Relaxed structures: amorphous SiO2/HfO2 with an oxide layer of 50% Ac and 50% Pm

Each slab has the added oxide between SiO2 below and HfO2 above. Learned potentials melted, quenched and relaxed it. DFT then relaxed only its middle, for up to 12 steps.

A slab (Ac4Hf24O108Pm4Si24), relaxed in r2SCAN:
164
Lattice="10.5 0 0 0 10.5 0 0 0 30" pbc="T T F"
O 6.786 10.088 5.372
O 1.712 0.873 5.501
O 9.535 0.22 5.578
O 4.285 0.281 5.566
O 4.627 8.132 5.632
O 7.779 2.079 5.932
O 3.583 2.873 5.924
O 4.343 5.45 5.879
O 2.183 6.984 5.947
Si 5.308 9.598 5.983
Si 8.001 0.454 6.11
Si 3.167 1.306 6.133
Si 0.483 0.132 6.312
Si 3.774 6.914 6.343
O 9.868 6.897 6.257
O 8.024 4.979 6.523
O 0.832 9.074 6.586
Si 4.42 4.039 6.707
Si 0.841 7.464 6.735
Si 7.532 3.424 6.856
O 5.934 3.531 6.914
Si 8.569 6.41 7.146
O 7.524 7.674 7.388
O 5.565 9.463 7.58
O 7.997 10.326 7.64
O 3.092 1.121 7.738
O 0.487 0.898 7.759
O 3.866 6.94 7.988
Si 7.041 9.083 8.142
O 8.294 2.97 8.207
O 3.903 4.361 8.221
O 1.005 6.893 8.259
Si 1.804 0.98 8.704
O 9.058 6.115 8.656
O 0.234 4.005 9.144
Si 3.947 5.738 9.094
Si 10.313 6.871 9.363
Si 9.247 3.3 9.496
O 2.025 10.081 9.59
O 1.98 2.166 9.749
O 6.636 8.658 9.671
O 9.91 8.324 9.949
O 5.162 6.3 10.012
O 9.691 1.859 10.124
O 2.68 5.311 10.055
Si 1.181 4.68 10.275
O 5.573 2.475 10.443
O 8.517 4.17 10.608
Si 5.474 7.877 10.592
O 0.31 6.03 10.665
O 4.018 8.636 10.677
Si 2.678 9.538 10.989
Pm 3.473 2.394 11.282
Si 10.324 8.768 11.483
Si 9.408 1.308 11.606
Si 6.406 2.073 11.741
O 1.402 3.924 11.695
O 1.479 8.568 11.687
O 9.977 10.304 11.733
O 7.807 1.269 11.783
O 2.983 0.235 12.029
O 6.18 7.541 11.969
Ac 7.783 5.852 12.058
O 9.628 7.745 12.515
O 6.691 3.478 12.602
O 5.341 1.314 12.686
O 10.176 2.195 12.753
Si 0.84 3.276 13.127
O 2.236 2.64 13.669
Pm 0.747 6.711 13.827
O 0.202 4.531 13.961
Si 6.63 3.498 14.238
Pm 3.907 0.973 14.299
O 7.315 4.967 14.433
O 5.108 3.228 14.733
O 7.733 2.44 14.89
O 7.954 10.111 14.86
O 4.921 9.434 15.038
O 5.09 6.856 15.246
O 2.31 6.707 15.352
O 9.967 7.618 15.551
Si 7.791 1.01 15.666
O 2.225 0.16 15.772
Si 5.721 8.217 15.784
Ac 4.103 5.009 16.116
Pm 2.996 8.648 16.233
O 7.258 7.874 16.27
Hf 8.873 9.039 16.318
Ac 8.604 5.077 16.436
O 9.129 0.775 16.615
O 6.462 0.96 16.621
O 6.345 4.386 17.009
O 5.062 8.45 17.322
O 10.417 3.543 17.447
Ac 0.873 1.114 17.523
O 10.075 9.168 18.114
O 2.396 3.053 18.403
O 2.277 9.263 18.422
O 4.964 6.01 18.55
O 2.232 6.186 18.509
O 10.168 6.19 18.508
O 7.506 9.524 18.502
Hf 6.45 0.961 18.592
O 7.686 2.717 18.651
O 7.521 6.153 18.654
Hf 0.952 4.521 18.79
O 5.106 2.48 18.945
Hf 6.18 7.778 18.86
Hf 6.196 4.302 18.978
Hf 0.871 7.812 18.959
O 4.98 10.366 19.327
O 9.97 0.923 19.782
Hf 8.862 9.657 20.017
Hf 3.457 2.766 20.089
Hf 3.602 6.129 20.101
Hf 3.411 9.592 20.107
Hf 8.886 2.56 20.192
O 10.009 4.27 20.199
Hf 8.84 6.138 20.163
O 4.693 7.886 20.225
O 4.68 4.423 20.439
O 9.998 7.942 20.417
O 7.499 0.849 20.54
O 2.53 0.927 20.517
O 2.168 4.426 20.582
O 7.506 4.437 20.625
O 2.159 7.833 20.602
O 7.477 7.889 20.57
O 3.389 2.645 22.247
O 8.64 2.641 22.243
O 3.39 6.144 22.245
O 8.639 6.14 22.244
O 3.389 9.642 22.246
O 8.639 9.64 22.244
O 0.861 2.641 22.442
O 6.112 2.64 22.441
O 0.862 6.143 22.441
O 6.11 6.14 22.439
O 0.862 9.643 22.441
O 6.11 9.641 22.439
Hf 1.974 0.892 22.73
Hf 7.224 0.891 22.726
Hf 1.974 4.394 22.73
Hf 7.225 4.391 22.726
Hf 1.976 7.893 22.729
Hf 7.224 7.891 22.726
Hf 4.639 2.641 23.831
Hf 9.887 2.64 23.829
Hf 4.638 6.14 23.83
Hf 9.887 6.14 23.829
Hf 4.638 9.64 23.831
Hf 9.888 9.64 23.83
O 3.34 0.894 24.204
O 8.59 0.894 24.201
O 3.34 4.397 24.205
O 8.59 4.393 24.202
O 3.341 7.894 24.205
O 5.783 7.89 24.249
O 8.59 7.892 24.201
O 0.532 0.89 24.253
O 5.783 0.891 24.252
O 0.531 4.391 24.252
O 5.783 4.39 24.252
O 0.532 7.891 24.253

A slab (Ac4Hf24O108Pm4Si24), relaxed in r2SCAN:
164
Lattice="10.5 0 0 0 10.5 0 0 0 29" pbc="T T F"
O 10.209 9.089 5.11
O 7.659 10.104 5.1
O 9.969 1.146 5.197
O 5.818 1.536 5.215
O 5.078 9.391 5.175
O 4.571 6.675 5.291
O 2.568 8.235 5.31
O 1.618 2.688 5.46
Si 9.177 10.267 5.63
Si 6.171 0 5.676
O 4.926 4.071 5.662
O 2.42 5.132 5.701
O 7.561 3.459 5.849
Si 4.148 8.184 5.764
Si 1.2 8.951 5.824
O 1.77 10.483 5.836
Si 0.911 1.338 5.966
Si 6.017 2.934 6.054
Si 4.015 5.354 6.079
Si 1.333 4.062 6.295
O 10.188 4.301 6.302
Si 8.727 3.839 6.939
O 0.701 8.116 7.128
O 6.209 0.022 7.306
O 9.097 10.41 7.27
O 4.386 8.223 7.387
O 0.667 1.459 7.566
O 5.759 2.565 7.625
O 4.184 5.686 7.688
O 1.819 3.884 7.816
O 8.077 5.046 7.8
O 8.884 2.545 7.912
Si 9.695 1.157 8.156
Si 5.887 1.155 8.416
Si 4.749 7.035 8.447
O 6.361 6.863 8.657
Si 0.97 7.788 8.663
O 1.568 6.313 8.857
O 4.372 0.202 8.96
Si 7.361 5.695 9.094
Si 1.515 4.705 9.223
O 2.074 8.981 9.157
O 10.117 8.02 9.429
Si 3.616 9.377 9.576
O 9.555 0.718 9.7
O 6.65 1.26 9.773
O 4.244 7.817 9.755
O 6.559 4.544 9.906
O 0.175 4.375 10.027
O 2.812 4.412 10.178
O 8.325 6.403 10.228
Si 9.336 7.611 10.753
Si 9.29 0.099 11.177
O 4.696 3.003 11.244
O 8.733 9.043 11.217
O 3.818 9.748 11.198
Si 6.031 3.993 11.334
O 2.191 2.116 11.44
Si 3.088 3.481 11.466
Pm 5.824 0.939 11.827
O 0.273 0.277 11.885
Ac 9.342 4.598 12.011
O 10.103 6.986 12.015
O 8.124 0.73 12.098
O 7.187 3.197 12.08
O 5.52 5.204 12.251
Si 1.077 1.593 12.516
O 4.699 7.542 12.621
Si 3.833 8.897 12.593
O 10.459 2.689 12.918
O 2.923 4.214 12.866
O 2.345 8.488 13.047
O 7.318 6.922 13.146
Si 5.802 6.495 13.164
O 4.631 9.959 13.511
O 1.812 1.074 13.863
O 5.949 1.569 14.095
Ac 1.913 5.881 14.238
Pm 9.149 7.843 14.178
Ac 8.493 1.646 14.316
Hf 1.353 9.671 14.361
O 9.879 10.017 14.385
O 9.954 5.532 14.454
O 5.255 6.02 14.695
O 7.536 3.715 15.35
O 0.812 7.918 15.313
Hf 5.216 0.056 15.389
Pm 5.269 3.423 15.374
O 5.623 8.466 15.727
Si 4.872 7.064 15.927
O 2.691 9.769 15.851
O 7.211 0.385 16.006
O 3.28 7.188 15.954
O 4.208 1.562 16.099
O 2.858 4.463 16.091
O 8.076 7.425 16.117
Pm 8.727 5.25 16.403
Hf 1.846 8.187 17.206
Ac 2.136 1.219 17.257
O 5.535 6.497 17.333
O 0.503 6.339 17.519
O 0.473 9.762 17.484
O 6.109 2.752 17.616
O 0.794 3.266 17.621
Hf 7.038 8.22 17.632
O 5.61 10.048 17.671
Hf 2.034 4.912 17.815
Hf 7.168 1.009 17.912
O 9.021 1.571 18.355
O 2.901 6.744 18.498
O 2.915 9.392 18.477
O 8.116 9.692 18.55
O 8.985 4.539 18.66
O 8.175 7.016 18.699
O 3.634 4.338 18.877
O 3.678 1.429 19.107
Hf 10.124 3.034 19.222
Hf 10.02 10.039 19.161
Hf 5.026 2.951 19.277
Hf 4.695 6.272 19.255
Hf 9.914 6.36 19.29
Hf 4.497 10.072 19.31
O 5.625 8.127 19.581
O 0.667 1.165 19.735
O 0.348 8.202 19.699
O 6.159 1.154 19.773
O 5.96 4.744 19.812
O 0.816 4.759 19.788
O 4.741 2.941 21.402
O 9.99 2.939 21.398
O 4.744 6.439 21.401
O 9.995 6.442 21.4
O 4.744 9.942 21.402
O 9.993 9.943 21.401
O 2.019 2.941 21.6
O 7.269 2.94 21.597
O 2.022 6.439 21.599
O 7.272 6.44 21.595
O 2.022 9.941 21.598
O 7.27 9.94 21.605
Hf 0.908 1.189 21.883
Hf 6.158 1.19 21.887
Hf 0.908 4.69 21.885
Hf 6.158 4.69 21.884
Hf 0.91 8.19 21.884
Hf 6.159 8.19 21.886
Hf 3.493 2.94 22.989
Hf 8.745 2.939 22.985
Hf 3.496 6.438 22.988
Hf 8.745 6.439 22.986
Hf 3.495 9.94 22.987
Hf 8.748 9.939 22.989
O 2.35 1.19 23.411
O 4.792 1.192 23.36
O 7.602 1.192 23.413
O 10.043 1.191 23.358
O 2.349 4.69 23.413
O 4.791 4.689 23.358
O 7.6 4.69 23.408
O 10.04 4.689 23.355
O 2.352 8.191 23.41
O 4.792 8.188 23.358
O 7.601 8.187 23.412
O 10.043 8.191 23.357

A slab (Ac4Hf24O108Pm4Si24), relaxed in r2SCAN:
164
Lattice="10.5 0 0 0 10.5 0 0 0 30" pbc="T T F"
O 7.376 3.233 5.119
O 6.539 0.26 5.527
Si 7.037 1.801 5.904
O 9.09 5.178 6.019
O 6.461 5.6 6.073
Si 7.638 4.477 6.16
O 8.537 1.467 6.432
O 4.227 7.091 6.533
O 10.352 9.984 6.488
O 5.668 2.308 6.644
O 6.605 8.215 6.591
O 0.634 2.072 6.712
O 10.481 7.232 6.747
Si 6.073 9.755 6.743
Si 5.798 6.813 6.902
O 4.453 9.65 6.88
Si 9.944 0.983 7.018
O 2.06 8.692 7.014
O 3.15 3.108 7.109
O 0.946 4.693 7.121
Si 10.15 5.696 7.144
Si 0.469 8.68 7.264
Si 1.544 3.213 7.45
Si 3.575 8.362 7.35
O 7.687 3.846 7.658
Si 4.573 2.698 7.77
O 6.627 10.364 8.159
O 5.784 6.479 8.509
O 9.738 0.863 8.619
O 9.519 5.755 8.637
O 4.537 1.378 8.726
O 5.279 3.87 8.684
O 0.088 8.867 8.846
O 3.736 7.984 8.939
O 1.504 2.949 9.037
Si 6.876 3.673 9.042
Si 5.978 0.838 9.291
O 7.014 2.103 9.495
Si 10.082 10.192 9.65
Si 5.096 7.386 9.665
O 6.264 8.461 10.048
O 7.475 4.713 10.091
Si 8.832 5.624 10.085
Si 1.58 1.945 10.387
O 8.7 9.759 10.375
O 0.744 0.498 10.486
O 8.463 7.092 10.608
Si 7.706 8.502 10.849
O 5.577 0.536 10.886
O 3.055 1.477 10.884
O 4.667 6.53 10.933
O 9.868 4.842 11.01
O 1.042 2.841 11.604
Si 4.242 0.972 11.852
Si 10.233 3.729 12.11
O 2.554 5.989 12.417
Si 4.155 6.219 12.434
O 7.454 8.852 12.355
O 9.193 2.586 12.492
O 3.885 10.095 12.652
O 4.733 2.175 12.834
Pm 7.334 0.899 12.917
O 4.979 4.907 12.957
O 0.179 7.148 13.22
O 0.411 4.522 13.353
O 4.511 7.539 13.389
Si 1.24 5.992 13.454
Si 5.283 3.488 13.827
Si 4.578 9.158 13.844
O 9.073 0.111 13.919
Pm 0.398 1.339 13.898
O 6.83 3.004 13.969
O 5.981 9.832 14.201
Ac 8.744 8.144 14.32
O 2.263 0.727 14.928
O 1.874 5.892 14.923
O 4.575 3.844 15.23
O 3.746 9.056 15.288
O 10.096 2.539 15.506
Pm 4.02 6.157 15.844
O 6.798 7.372 15.786
Hf 8.139 2.572 15.911
O 1.167 9.023 15.878
Si 2.482 10.009 15.936
O 6.49 1.418 16.159
O 7.97 4.464 16.294
O 8.753 9.383 16.549
O 9.51 6.772 16.648
Ac 0.468 4.699 16.675
Ac 6.366 9.642 16.903
Hf 7.547 6.221 17.223
Hf 10.403 8.559 17.3
O 2.608 5.55 17.382
O 5.546 5.689 17.424
O 2.807 10.404 17.468
Ac 5.428 3.143 17.718
O 8.357 2.202 17.834
O 0.818 7.389 18.693
O 0.065 10.021 18.744
O 7.173 7.614 18.828
O 3.552 2.202 18.861
O 0.415 2.061 18.992
O 7.246 4.871 19.031
O 4.033 7.489 19.039
O 7.329 10.373 19.038
O 0.673 4.726 19.08
Hf 2.057 0.968 19.18
Hf 9.072 0.958 19.209
O 4.055 4.798 19.439
Hf 2.296 5.995 19.382
Hf 5.632 6.184 19.575
O 5.787 2.644 20.227
Hf 0.37 3.516 20.64
Pm 0.459 8.592 20.586
Hf 7.124 9.095 20.589
O 2.344 10.017 20.638
O 8.969 2.319 20.657
Hf 3.841 3.268 20.728
Hf 7.457 3.754 20.723
Hf 3.907 8.594 20.762
O 2.082 2.189 20.92
O 2.345 7.363 20.994
O 5.714 7.609 21.01
O 9.005 9.926 21.041
O 2.147 4.73 21.145
O 5.505 10.109 21.119
O 9.232 4.822 21.208
O 5.819 4.995 21.255
O 0.408 3.685 22.826
O 3.902 3.686 22.825
O 7.405 3.691 22.82
O 0.403 8.937 22.823
O 3.911 8.938 22.821
O 7.402 8.939 22.823
O 0.404 0.962 23.023
O 3.908 0.962 23.016
O 7.406 0.967 23.007
O 0.408 6.211 23.018
O 3.905 6.213 23.014
O 7.405 6.214 23.016
Hf 2.156 5.097 23.31
Hf 5.654 5.098 23.305
Hf 9.155 5.1 23.306
Hf 2.155 10.349 23.306
Hf 5.658 10.346 23.305
Hf 9.153 10.349 23.307
Hf 0.405 2.435 24.41
Hf 3.907 2.431 24.407
Hf 7.405 2.433 24.402
Hf 0.406 7.683 24.406
Hf 3.907 7.683 24.405
Hf 7.404 7.683 24.407
O 2.157 1.284 24.833
O 5.66 1.282 24.83
O 9.151 1.285 24.833
O 2.155 3.725 24.784
O 5.654 3.724 24.776
O 9.154 3.726 24.777
O 2.157 6.535 24.834
O 5.654 6.532 24.833
O 9.155 6.535 24.832
O 2.156 8.976 24.775
O 5.655 8.975 24.781
O 9.15 8.976 24.778

A slab (Ac4Hf24O108Pm4Si24), relaxed in r2SCAN:
164
Lattice="10.5 0 0 0 10.5 0 0 0 30" pbc="T T F"
O 6.931 1.698 5.335
O 6.355 4.455 5.564
O 7.755 9.486 5.559
O 8.863 3.273 5.684
O 6.727 7.056 5.834
O 9.401 7.14 5.922
Si 7.271 3.165 5.979
Si 6.895 0.259 6.136
O 5.298 10.439 6.139
O 0.881 2.665 6.172
O 4.234 6.1 6.249
Si 8.002 7.991 6.221
Si 5.842 5.8 6.38
O 1.516 6.285 6.388
O 3.029 1.208 6.757
Si 10.006 3.238 6.821
O 3.01 3.944 6.779
Si 10.464 6.344 6.928
Si 2.876 5.554 6.973
Si 2.219 2.569 7.091
Si 4.367 0.51 7.342
O 10.113 4.796 7.267
O 7.133 3.147 7.592
O 7.339 0.576 7.695
O 8.03 8.326 7.805
O 6.109 5.636 7.967
O 9.803 2.257 8.14
O 5.075 1.674 8.245
O 4.183 9.731 8.304
O 10.271 7.116 8.352
Si 6.678 1.872 8.462
O 2.779 5.827 8.572
O 1.797 2.549 8.671
Si 8.895 7.682 9.01
Si 0.372 2.794 9.358
Si 6.239 6.291 9.422
O 5.19 7.53 9.472
O 7.818 6.629 9.684
Si 4.56 9.004 9.694
O 0.641 4.391 9.767
Si 2.097 5.169 9.923
O 7.124 1.939 10.002
O 9.23 8.718 10.184
O 3.301 4.165 10.327
O 5.797 5.174 10.502
O 3.194 9.091 10.521
O 5.702 9.738 10.607
O 0.2 1.922 10.698
O 1.935 6.317 11.065
Si 4.615 4.316 11.205
O 0.918 9.54 11.281
Si 6.636 2.132 11.531
O 5.187 2.837 11.517
Si 10.017 8.877 11.586
Si 2.501 9.704 11.874
Si 1.061 1.988 12.098
Si 5.659 9.908 12.224
O 2.143 0.806 12.278
O 1.698 3.456 12.325
O 10.371 7.385 12.26
O 6.529 0.78 12.441
O 7.711 2.996 12.363
Si 1.457 6.965 12.471
O 4.24 5.062 12.596
O 9.092 9.503 12.745
O 4.086 10.016 12.696
O 2.368 8.286 12.893
O 6.201 8.8 13.258
O 0.001 2.069 13.363
O 6.616 5.749 13.643
O 1.453 5.96 13.734
Hf 0.615 4.12 13.874
Si 5.083 5.216 13.951
Hf 7.52 3.871 14.089
O 9.244 4.841 14.088
Ac 8.319 7.462 14.222
Pm 9.004 0.657 14.337
O 5.506 3.844 14.702
Pm 4.197 8.643 14.653
O 4.315 6.257 14.925
O 7.79 2.34 15.337
O 1.495 3.759 15.546
O 0.229 0.61 15.815
O 1.404 8.411 15.804
O 8.807 9.345 15.791
O 6.382 7.922 15.865
O 3.679 10.406 16.156
Pm 2.057 1.674 16.347
O 9.873 6.326 16.548
Ac 1.921 6.126 16.589
O 7.394 5.297 16.782
Hf 5.521 6.348 16.791
O 3.927 7.715 16.946
Hf 0.135 9.36 16.869
O 4.29 4.721 17.305
Si 8.906 5.47 17.485
Ac 7.094 2.836 17.589
Pm 7.224 9.257 17.623
Hf 3.386 9.396 17.848
O 9.365 3.957 17.92
O 1.566 0.066 17.99
O 8.304 0.878 18.294
O 9.293 8.552 18.296
O 1.764 8.04 18.447
O 5.978 7.149 18.538
O 4.946 2.125 18.606
O 1.992 2.494 18.582
O 5.207 9.963 18.664
Hf 3.642 3.784 18.922
O 8.789 6.057 19.028
O 2.115 5.117 19.055
Hf 1.647 1.017 19.934
O 5.101 4.61 19.968
O 3.058 9.981 20.019
Hf 5.096 0.849 20.134
Ac 0.133 4.534 20.1
Hf 8.81 7.78 20.077
O 7.697 9.471 20.128
Hf 8.75 0.611 20.215
Hf 5.276 6.478 20.303
Hf 1.729 8.391 20.331
O 0.222 9.917 20.3
O 6.97 1.642 20.668
O 3.437 1.963 20.749
O 10.434 2.02 20.676
O 0.111 7.167 20.795
O 3.492 7.341 20.774
O 7.074 7.052 20.888
O 1.752 0.582 22.433
O 5.255 0.583 22.432
O 8.751 0.577 22.43
O 1.747 5.831 22.43
O 5.253 5.833 22.428
O 8.756 5.826 22.428
O 1.753 3.107 22.621
O 5.252 3.109 22.619
O 8.752 3.102 22.624
O 1.753 8.357 22.622
O 5.252 8.359 22.619
O 8.754 8.354 22.621
Hf 0.003 1.989 22.913
Hf 3.502 1.992 22.913
Hf 7.001 1.989 22.915
Hf 0.002 7.237 22.914
Hf 3.501 7.243 22.911
Hf 7.001 7.241 22.909
Hf 1.752 4.575 24.012
Hf 5.253 4.576 24.009
Hf 8.753 4.574 24.013
Hf 1.753 9.824 24.014
Hf 5.253 9.825 24.013
Hf 8.752 9.823 24.013
O 0 0.614 24.385
O 3.503 0.617 24.384
O 7.003 0.616 24.388
O 0.004 3.424 24.439
O 3.503 3.426 24.439
O 6.999 3.427 24.439
O 0 5.865 24.389
O 3.501 5.867 24.38
O 7.002 5.868 24.38
O 0.003 8.674 24.441
O 3.504 8.675 24.44
O 7.001 8.675 24.436

A slab (Ac4Hf24O108Pm4Si24), relaxed in r2SCAN:
164
Lattice="10.5 0 0 0 10.5 0 0 0 30" pbc="T T F"
O 0.493 5.216 5.369
O 2.573 7.153 5.557
O 10.473 7.84 5.812
O 10.097 2.412 5.973
Si 1.056 6.641 5.995
O 5.292 7.533 6.077
O 3.752 9.564 6.109
O 7.954 8.522 6.222
Si 0.107 3.94 6.361
O 7.368 5.939 6.437
Si 3.743 7.962 6.409
O 5.491 1.182 6.575
Si 6.806 7.455 6.692
O 10.063 10.273 6.699
O 2.925 1.389 6.848
Si 9.496 8.738 6.764
Si 4.159 0.345 7.001
O 8.011 1.134 7.109
Si 9.605 1.288 7.081
O 1.523 3.655 7.065
O 6.892 3.44 7.229
O 9.396 4.462 7.299
Si 6.64 1.864 7.506
Si 7.82 4.749 7.462
O 1.114 6.364 7.587
Si 2.595 2.684 7.739
O 3.295 7.754 7.973
O 3.906 3.559 8.058
O 6.683 7.696 8.304
O 9.544 8.254 8.325
O 5.128 5.672 8.526
O 4.412 10.347 8.537
O 10.08 1.79 8.575
Si 2.109 6.927 8.719
O 7.615 5.301 8.981
O 6.284 1.548 9.072
O 2.072 2.208 9.175
Si 4.027 4.717 9.179
Si 6.416 6.373 9.189
O 2.726 5.657 9.46
O 0.797 10.251 9.485
Si 0.72 1.404 9.632
Si 10.453 8.811 9.605
O 1.333 7.911 9.682
Ac 3.541 9.453 10.436
O 4.33 4.06 10.586
Si 6.463 1.725 10.675
O 6.265 6.771 10.726
O 9.695 8.722 11.01
O 0.429 1.741 11.167
O 5.076 1.065 11.322
O 6.718 3.199 11.354
O 7.749 1.101 11.507
O 2.7 0.835 11.91
O 4.226 7.811 11.963
Si 3.992 4.466 12.111
Si 5.577 6.94 12.208
O 1.226 7.725 12.244
O 2.57 5.202 12.28
Si 1.154 1.103 12.489
Si 7.72 2.477 12.525
Si 10.393 8.649 12.537
Si 4.112 1.397 12.631
O 0.045 5.439 12.573
O 5.142 5.41 12.727
O 9.145 3.193 12.76
O 0.517 10.149 12.803
O 3.893 3.014 12.866
Si 1.421 6.229 12.911
O 6.376 7.622 13.376
Si 9.62 4.551 13.604
O 9.536 8.29 13.807
O 4.349 0.557 13.933
O 1.26 1.873 13.851
O 6.923 2.26 13.886
O 8.279 5.344 13.994
O 1.835 6.528 14.407
O 0.072 4.238 14.883
Pm 2.628 3.541 15.041
Ac 4.162 8.12 14.961
Pm 7.713 7.752 15.243
Pm 6.825 4.279 15.424
O 4.779 3.237 15.633
O 6.074 9.311 15.668
Pm 5.765 1.081 15.777
Ac 0.55 0.281 15.885
O 5.586 6.205 15.935
O 2.501 9.441 16.206
O 2.776 5.438 16.438
O 2.073 2.037 16.506
O 7.602 2.403 16.548
Ac 0.454 6.044 16.54
O 8.349 5.88 16.71
O 8.933 9.243 16.784
Hf 4.37 5.641 17.447
O 4.191 7.725 17.806
O 3.859 0.64 18.181
O 6.507 0.568 18.239
O 1.09 3.948 18.159
O 6.365 4.29 18.234
O 1.346 7.833 18.172
Hf 2.841 9.255 18.215
O 1.247 0.353 18.29
O 3.84 3.775 18.29
O 7.007 7.657 18.449
Hf 2.505 2.294 18.459
Hf 7.662 2.38 18.486
Hf 7.949 9.53 18.473
Hf 7.853 5.724 18.637
O 9.029 0.964 18.863
O 9.769 6.159 19.096
O 8.828 3.855 19.222
O 4.425 5.883 19.592
O 9.493 9.092 19.725
Hf 5.138 0.548 19.847
Hf 0.212 4.277 19.827
Hf 5.436 7.654 19.827
Hf 0.136 0.375 19.916
Hf 5.066 3.931 19.929
Hf 0.437 7.607 19.898
O 4.149 9.246 19.918
O 3.941 2.222 20.216
O 1.104 2.31 20.217
O 6.527 2.365 20.253
O 6.667 9.44 20.339
O 1.403 5.846 20.429
O 6.809 5.932 20.416
O 1.502 9.357 20.384
O 0.224 0.601 22.011
O 5.473 0.604 22.015
O 0.225 4.102 22.007
O 5.473 4.108 22.017
O 0.222 7.601 22.008
O 5.473 7.604 22.018
O 2.753 0.6 22.215
O 8.003 0.6 22.201
O 2.754 4.099 22.211
O 8.004 4.1 22.202
O 2.753 7.602 22.213
O 8 7.598 22.209
Hf 1.64 2.35 22.496
Hf 6.888 2.35 22.492
Hf 6.886 5.848 22.5
Hf 1.641 5.85 22.493
Hf 1.64 9.35 22.496
Hf 6.888 9.35 22.495
Hf 4.227 0.6 23.603
Hf 9.474 0.598 23.593
Hf 4.226 4.1 23.604
Hf 9.476 4.098 23.592
Hf 4.226 7.6 23.605
Hf 9.477 7.597 23.594
O 8.33 2.348 24.016
O 0.271 2.353 23.967
O 3.081 2.35 24.028
O 5.523 2.353 23.969
O 0.272 5.848 23.964
O 8.331 5.846 24.022
O 3.08 5.851 24.024
O 5.523 5.851 23.979
O 0.272 9.346 23.967
O 3.082 9.351 24.027
O 5.525 9.353 23.973
O 8.332 9.351 24.017

A slab (Ac4Hf24O108Pm4Si24), relaxed in r2SCAN:
164
Lattice="10.5 0 0 0 10.5 0 0 0 30" pbc="T T F"
O 1.396 0.926 5.399
O 4.021 1.155 5.441
O 2.792 8.955 5.446
O 6.609 2.054 5.594
O 0.823 3.657 5.704
O 9.337 1.757 5.846
Si 2.76 0.124 5.859
O 4.261 6.503 5.896
O 4.731 3.863 5.969
Si 0.438 2.083 6.089
Si 5.057 2.26 6.127
O 1.676 6.366 6.293
Si 2.963 7.455 6.277
O 9.622 5.495 6.505
Si 7.914 2.068 6.599
Si 0.707 5.04 6.643
Si 5.08 5.308 6.694
O 6.716 5.609 6.707
O 8.079 3.522 7.303
Si 8.201 5.135 7.276
O 2.84 0.066 7.478
O 0.707 1.94 7.671
O 5.08 1.998 7.74
O 7.493 1.018 7.79
O 3.342 8.028 7.754
O 5.368 9.921 8.053
O 1.086 4.467 8.155
O 4.499 5.243 8.223
Si 3.788 9.513 8.247
Si 6.01 0.874 8.469
O 9.961 7.995 8.648
O 8.447 5.785 8.733
Si 0.792 3.009 8.874
Si 8.833 7.143 9.518
O 9.915 3.17 9.709
Si 4.803 5.139 9.769
O 1.924 2.65 9.928
O 3.67 9.576 9.853
O 6.081 4.144 9.955
O 7.434 7.92 9.97
O 6.188 0.781 10.092
Si 0.204 8.464 10.068
O 10.209 10.022 10.237
O 5.157 6.577 10.432
O 3.513 4.649 10.636
O 1.697 8.354 10.581
O 4.265 2.159 10.786
O 9.767 7.333 10.887
Si 3.029 3.115 10.973
Si 6.563 7.073 11.082
Si 9.671 3.103 11.304
O 7.534 5.786 11.346
Si 2.891 9.432 11.306
Si 5.241 1.074 11.427
Si 6.867 4.302 11.376
O 1.938 0.304 11.474
Si 0.348 0.229 11.588
O 8.075 3.255 11.59
O 10.028 1.604 11.789
O 0.026 4.149 12.146
O 4.357 10.341 12.057
Ac 7.866 9.916 12.437
O 2.63 3.209 12.512
O 6.28 7.804 12.46
O 6.218 1.424 12.626
O 5.804 4.264 12.567
O 10.307 9.773 12.734
O 2.944 8.607 12.766
Pm 3.919 5.328 13.442
Si 0.217 4.413 13.793
O 1.356 5.607 13.874
O 8.514 8.071 13.969
Si 2.495 2.682 14.106
Ac 0.445 7.968 14.155
Hf 3.895 9.905 14.229
O 8.082 0.746 14.347
O 2.684 1.097 14.294
O 9.233 4.543 14.387
O 0.962 3.081 14.461
Ac 7.168 3.062 14.5
Hf 6.844 7.358 14.632
O 3.651 3.634 14.709
O 5.581 8.86 14.769
O 5.853 5.581 14.92
O 2.536 9.086 15.433
O 10.375 10.489 15.5
Si 8.859 0.475 15.748
O 4.782 0.538 15.941
O 8.713 1.935 16.481
O 10.449 7.431 16.516
O 5.819 3.442 16.635
O 7.186 7.166 16.628
O 8.125 9.764 16.57
Pm 1.671 0.437 16.668
O 4.408 7.044 16.754
O 2.795 2.401 16.925
Hf 5.685 5.538 17.08
Pm 5.702 9.123 17.213
Hf 4.771 1.943 17.33
Ac 2.229 7.563 17.505
Hf 9.072 8.25 17.695
O 3.769 4.717 18.239
O 7.367 4.829 18.249
O 3.464 9.717 18.157
Pm 9.077 3.151 18.348
O 0.16 9.489 18.289
O 0.529 4.53 18.393
O 5.968 0.769 18.537
Hf 2.178 3.273 18.649
O 0.818 1.744 18.728
O 7.378 8.829 18.817
O 5.551 6.623 19.175
O 3.704 1.974 19.291
O 9.264 6.826 19.299
O 8.798 1.327 19.605
O 2.105 6.715 19.765
Hf 3.807 0.103 19.936
Hf 0.102 0.185 19.927
Hf 7.314 10.44 19.936
Hf 3.978 5.613 20.025
Hf 0.31 5.705 20.02
Hf 7.312 5.768 19.954
O 2.159 4.247 20.489
O 9.048 4.489 20.462
O 1.991 9.939 20.492
O 5.643 4.519 20.554
O 9.096 9.522 20.589
O 5.472 9.664 20.561
O 0.305 0.343 22.141
O 3.815 0.343 22.143
O 7.305 0.344 22.144
O 0.309 5.594 22.141
O 3.813 5.592 22.142
O 7.307 5.594 22.142
O 0.309 3.063 22.33
O 3.811 3.062 22.332
O 7.314 3.064 22.334
O 0.305 8.315 22.344
O 3.809 8.314 22.341
O 7.303 8.313 22.343
Hf 2.061 4.177 22.619
Hf 5.562 4.18 22.619
Hf 9.061 4.178 22.62
Hf 2.057 9.425 22.625
Hf 5.557 9.43 22.63
Hf 9.054 9.427 22.627
Hf 0.307 1.591 23.724
Hf 3.809 1.591 23.726
Hf 7.309 1.592 23.728
Hf 0.306 6.837 23.73
Hf 3.808 6.838 23.73
Hf 7.304 6.838 23.731
O 2.057 0.291 24.097
O 5.558 0.295 24.107
O 9.055 0.292 24.1
O 2.058 2.733 24.144
O 5.56 2.738 24.145
O 9.062 2.736 24.15
O 2.057 5.538 24.097
O 5.558 5.54 24.101
O 9.058 5.54 24.099
O 2.057 7.981 24.153
O 5.554 7.985 24.159
O 9.053 7.982 24.155
